Relaxed structures from a DFT study of Pt(MeCp)(CH3) adsorbed on Pt(111)

They can include metastable forms and reference structures, such as a clean host or a free molecule. Learned potentials proposed many of the starting structures, and made any amorphous part.

A slab (C7H10Pt77), relaxed in rev-vdW-DF2 with the first 38 atoms held:
94
Lattice="12.1874 0 0 -6.0937 10.5546 0 0 0 25" pbc="T T F"
Pt 0 0 6
Pt 4.811 0.555 6
Pt 9.622 1.111 6
Pt 2.245 1.667 6
Pt 7.056 2.222 6
Pt -0.321 2.777 6
Pt 4.49 3.333 6
Pt 9.301 3.889 6
Pt 1.924 4.444 6
Pt 6.735 5 6
Pt -0.641 5.555 6
Pt 4.169 6.111 6
Pt -3.207 6.666 6
Pt 1.604 7.222 6
Pt 6.414 7.777 6
Pt -0.962 8.333 6
Pt 3.849 8.888 6
Pt -3.528 9.444 6
Pt 1.283 9.999 6
Pt 3.207 0.37 8.283
Pt 8.018 0.926 8.283
Pt 0.641 1.481 8.283
Pt 5.452 2.037 8.283
Pt 10.263 2.592 8.283
Pt 2.886 3.148 8.283
Pt 7.697 3.703 8.283
Pt 0.321 4.259 8.283
Pt 5.132 4.814 8.283
Pt -2.245 5.37 8.283
Pt 2.566 5.925 8.283
Pt 7.377 6.481 8.283
Pt 0 7.036 8.283
Pt 4.811 7.592 8.283
Pt -2.566 8.147 8.283
Pt 2.245 8.703 8.283
Pt -5.132 9.258 8.283
Pt -0.321 9.814 8.283
Pt 4.49 10.369 8.283
Pt 6.418 0.75 10.526
Pt 3.835 1.851 10.523
Pt 1.275 2.955 10.526
Pt 6.093 3.524 10.521
Pt -1.29 4.074 10.528
Pt 3.523 4.638 10.532
Pt 8.339 5.182 10.534
Pt 0.97 5.741 10.532
Pt 5.77 6.298 10.533
Pt -1.598 6.856 10.542
Pt -4.169 7.965 10.531
Pt 0.653 8.518 10.545
Pt -1.923 9.626 10.542
Pt 1.567 0.176 10.567
Pt 11.204 1.281 10.594
Pt 8.684 2.377 10.607
Pt 3.222 7.447 10.589
Pt 5.44 9.071 10.571
Pt 2.913 10.195 10.621
Pt 4.759 0.594 12.828
Pt 2.238 1.664 12.828
Pt 7.009 2.308 12.822
Pt -0.3 2.829 12.792
Pt 4.477 3.344 12.832
Pt 9.295 3.958 12.84
Pt 1.937 4.408 12.836
Pt 6.734 5.015 12.838
Pt -0.652 5.566 12.833
Pt 4.183 6.078 12.835
Pt -3.194 6.692 12.836
Pt 1.61 7.117 12.82
Pt 6.455 7.744 12.818
Pt -3.514 9.444 12.835
Pt 1.196 10.138 12.761
Pt -0.948 8.339 12.865
Pt 6.098 10.533 12.926
Pt 3.89 8.828 13.025
Pt 9.586 1.196 13.093
Pt 1.592 8.795 14.858
C 5.391 10.472 14.9
C 10.652 1.138 15.024
C 4.423 9.323 15.026
C 9.288 0.81 15.313
H -1.1 2.114 15.26
H 4.816 8.407 15.48
H -5.872 10.425 15.495
H 7.291 1.569 15.637
C 3.148 9.883 15.618
H 8.572 2.806 15.72
C 8.326 1.762 15.957
H -0.658 8.888 16.173
C 0.382 9.078 16.473
H 3.09 9.747 16.718
H 0.477 10.091 16.888
H 8.367 1.629 17.053
H 0.707 8.333 17.22

A slab (C7H10Pt77), relaxed in rev-vdW-DF2 with the first 38 atoms held:
94
Lattice="12.1874 0 0 -6.0937 10.5546 0 0 0 25" pbc="T T F"
Pt 0 0 6
Pt 4.811 0.555 6
Pt 9.622 1.111 6
Pt 2.245 1.667 6
Pt 7.056 2.222 6
Pt -0.321 2.777 6
Pt 4.49 3.333 6
Pt 9.301 3.889 6
Pt 1.924 4.444 6
Pt 6.735 5 6
Pt -0.641 5.555 6
Pt 4.169 6.111 6
Pt -3.207 6.666 6
Pt 1.604 7.222 6
Pt 6.414 7.777 6
Pt -0.962 8.333 6
Pt 3.849 8.888 6
Pt -3.528 9.444 6
Pt 1.283 9.999 6
Pt 3.207 0.37 8.283
Pt 8.018 0.926 8.283
Pt 0.641 1.481 8.283
Pt 5.452 2.037 8.283
Pt 10.263 2.592 8.283
Pt 2.886 3.148 8.283
Pt 7.697 3.703 8.283
Pt 0.321 4.259 8.283
Pt 5.132 4.814 8.283
Pt -2.245 5.37 8.283
Pt 2.566 5.925 8.283
Pt 7.377 6.481 8.283
Pt 0 7.036 8.283
Pt 4.811 7.592 8.283
Pt -2.566 8.147 8.283
Pt 2.245 8.703 8.283
Pt -5.132 9.258 8.283
Pt -0.321 9.814 8.283
Pt 4.49 10.369 8.283
Pt 1.613 0.18 10.534
Pt 11.235 1.286 10.523
Pt 8.673 2.395 10.527
Pt 1.299 2.954 10.53
Pt 6.091 3.505 10.542
Pt -1.27 4.08 10.524
Pt 3.528 4.614 10.532
Pt 8.341 5.18 10.542
Pt 0.968 5.744 10.526
Pt 5.776 6.282 10.541
Pt 3.212 7.406 10.527
Pt -4.165 7.956 10.532
Pt 5.451 9.068 10.532
Pt 6.415 0.712 10.618
Pt 3.884 1.815 10.593
Pt -1.583 6.886 10.569
Pt 0.645 8.542 10.596
Pt -1.913 9.636 10.572
Pt 2.855 10.174 10.604
Pt 9.72 1.112 12.832
Pt 2.215 1.675 12.838
Pt 7.219 2.237 12.753
Pt -0.299 2.783 12.831
Pt 4.403 3.387 12.829
Pt 9.364 3.918 12.827
Pt 1.894 4.45 12.84
Pt -0.632 5.562 12.825
Pt 4.185 6.118 12.833
Pt -3.209 6.659 12.827
Pt 1.639 7.173 12.797
Pt 6.43 7.76 12.834
Pt 3.91 8.863 12.839
Pt -3.568 9.429 12.817
Pt -6.078 10.552 12.836
Pt 6.735 4.993 12.865
Pt -0.981 8.341 12.945
Pt 4.736 0.551 13.027
Pt 1.369 9.987 13.073
Pt 5.882 2.561 14.861
C -0.688 8.958 14.939
C 0.8 9.084 14.999
C -1.183 10.391 15.02
H 1.431 8.223 15.243
C 1.186 10.44 15.233
H -2.166 10.516 15.492
H 8.262 0.168 15.615
C 6.043 0.664 15.594
H -2.411 7.9 15.728
H -0.901 6.955 15.761
C -1.326 7.961 15.891
H 7.2 4.406 16.153
C 6.862 3.4 16.438
H 5.984 0.775 16.696
H 7.723 2.785 16.742
H -1.148 8.284 16.935
H 6.131 3.459 17.263

A slab (C7H10Pt77), relaxed in rev-vdW-DF2 with the first 38 atoms held:
94
Lattice="12.1874 0 0 -6.0937 10.5546 0 0 0 25" pbc="T T F"
Pt 0 0 6
Pt 4.811 0.555 6
Pt 9.622 1.111 6
Pt 2.245 1.667 6
Pt 7.056 2.222 6
Pt -0.321 2.777 6
Pt 4.49 3.333 6
Pt 9.301 3.889 6
Pt 1.924 4.444 6
Pt 6.735 5 6
Pt -0.641 5.555 6
Pt 4.169 6.111 6
Pt -3.207 6.666 6
Pt 1.604 7.222 6
Pt 6.414 7.777 6
Pt -0.962 8.333 6
Pt 3.849 8.888 6
Pt -3.528 9.444 6
Pt 1.283 9.999 6
Pt 3.207 0.37 8.283
Pt 8.018 0.926 8.283
Pt 0.641 1.481 8.283
Pt 5.452 2.037 8.283
Pt 10.263 2.592 8.283
Pt 2.886 3.148 8.283
Pt 7.697 3.703 8.283
Pt 0.321 4.259 8.283
Pt 5.132 4.814 8.283
Pt -2.245 5.37 8.283
Pt 2.566 5.925 8.283
Pt 7.377 6.481 8.283
Pt 0 7.036 8.283
Pt 4.811 7.592 8.283
Pt -2.566 8.147 8.283
Pt 2.245 8.703 8.283
Pt -5.132 9.258 8.283
Pt -0.321 9.814 8.283
Pt 4.49 10.369 8.283
Pt 1.613 0.18 10.534
Pt 11.235 1.286 10.523
Pt 8.673 2.396 10.527
Pt 1.299 2.954 10.53
Pt 6.091 3.505 10.541
Pt -1.27 4.08 10.524
Pt 3.528 4.614 10.532
Pt 8.341 5.18 10.543
Pt 0.968 5.744 10.526
Pt 5.776 6.282 10.541
Pt 3.212 7.406 10.527
Pt -4.165 7.956 10.533
Pt 5.451 9.068 10.532
Pt 6.415 0.712 10.617
Pt 3.884 1.815 10.593
Pt -1.583 6.886 10.57
Pt 0.645 8.541 10.596
Pt -1.913 9.636 10.572
Pt 2.854 10.174 10.604
Pt 9.72 1.111 12.832
Pt 2.215 1.676 12.838
Pt 7.219 2.236 12.752
Pt -0.299 2.782 12.831
Pt 4.403 3.386 12.829
Pt 9.364 3.918 12.827
Pt 1.894 4.449 12.839
Pt -0.631 5.562 12.825
Pt 4.184 6.118 12.833
Pt -3.209 6.658 12.828
Pt 1.639 7.174 12.797
Pt 6.429 7.76 12.834
Pt 3.909 8.863 12.839
Pt -3.569 9.429 12.818
Pt -6.078 10.551 12.836
Pt 6.735 4.993 12.865
Pt -0.982 8.341 12.944
Pt 4.736 0.552 13.026
Pt 1.369 9.987 13.073
Pt 5.885 2.563 14.861
C -0.691 8.96 14.939
C 0.797 9.084 14.998
C -1.185 10.393 15.021
H 1.426 8.222 15.242
C 1.184 10.44 15.233
H -2.167 10.519 15.493
H 8.259 0.168 15.617
C 6.042 0.666 15.593
H -2.416 7.904 15.728
H -0.907 6.957 15.759
C -1.331 7.963 15.89
H 7.255 4.382 16.139
C 6.865 3.399 16.439
H 5.982 0.777 16.696
H 7.691 2.757 16.781
H -1.152 8.286 16.933
H 6.117 3.513 17.243

A slab (C7H10Pt77), relaxed in rev-vdW-DF2 with the first 38 atoms held:
94
Lattice="12.1874 0 0 -6.0937 10.5546 0 0 0 25" pbc="T T F"
Pt 0 0 6
Pt 4.811 0.555 6
Pt 9.622 1.111 6
Pt 2.245 1.667 6
Pt 7.056 2.222 6
Pt -0.321 2.777 6
Pt 4.49 3.333 6
Pt 9.301 3.889 6
Pt 1.924 4.444 6
Pt 6.735 5 6
Pt -0.641 5.555 6
Pt 4.169 6.111 6
Pt -3.207 6.666 6
Pt 1.604 7.222 6
Pt 6.414 7.777 6
Pt -0.962 8.333 6
Pt 3.849 8.888 6
Pt -3.528 9.444 6
Pt 1.283 9.999 6
Pt 3.207 0.37 8.283
Pt 8.018 0.926 8.283
Pt 0.641 1.481 8.283
Pt 5.452 2.037 8.283
Pt 10.263 2.592 8.283
Pt 2.886 3.148 8.283
Pt 7.697 3.703 8.283
Pt 0.321 4.259 8.283
Pt 5.132 4.814 8.283
Pt -2.245 5.37 8.283
Pt 2.566 5.925 8.283
Pt 7.377 6.481 8.283
Pt 0 7.036 8.283
Pt 4.811 7.592 8.283
Pt -2.566 8.147 8.283
Pt 2.245 8.703 8.283
Pt -5.132 9.258 8.283
Pt -0.321 9.814 8.283
Pt 4.49 10.369 8.283
Pt 1.611 0.171 10.531
Pt 6.426 0.734 10.531
Pt 11.221 1.284 10.53
Pt 3.855 1.847 10.528
Pt 8.657 2.396 10.531
Pt 1.292 2.95 10.526
Pt 6.089 3.516 10.529
Pt -1.287 4.063 10.525
Pt 8.336 5.191 10.528
Pt 0.973 5.725 10.525
Pt -1.604 6.855 10.543
Pt 0.651 8.514 10.543
Pt -1.921 9.615 10.539
Pt 3.548 4.655 10.597
Pt 5.752 6.302 10.598
Pt 3.237 7.399 10.618
Pt -4.207 7.955 10.573
Pt 5.438 9.063 10.575
Pt 2.908 10.14 10.594
Pt 0.036 0.041 12.807
Pt 4.809 0.549 12.833
Pt 9.626 1.152 12.83
Pt 2.263 1.649 12.832
Pt 7.059 2.25 12.84
Pt -0.328 2.769 12.826
Pt 4.496 3.283 12.839
Pt 9.308 3.895 12.829
Pt 1.906 4.357 12.833
Pt 6.779 4.966 12.798
Pt -0.674 5.515 12.823
Pt -3.194 6.67 12.833
Pt 1.551 7.075 12.752
Pt -3.502 9.439 12.839
Pt 1.269 10.101 12.83
Pt 6.424 7.81 12.942
Pt -0.95 8.339 12.871
Pt 4.162 6.041 13.069
Pt 3.881 8.963 13.051
C 5.709 7.698 14.917
Pt 1.611 8.442 14.862
C 5.183 6.315 15.009
C 4.511 8.611 15.084
H 5.827 5.461 15.238
C 3.771 6.332 15.227
H 5.6 10.464 15.421
H 6.599 7.942 15.518
H 3.216 5.47 15.599
C 3.379 7.734 15.6
C 4.751 9.898 15.841
H 3.868 10.553 15.825
H -0.509 7.63 16.148
C 0.541 7.746 16.451
H 3.277 7.801 16.704
H 0.936 6.786 16.816
H 4.99 9.66 16.896
H 0.631 8.515 17.238
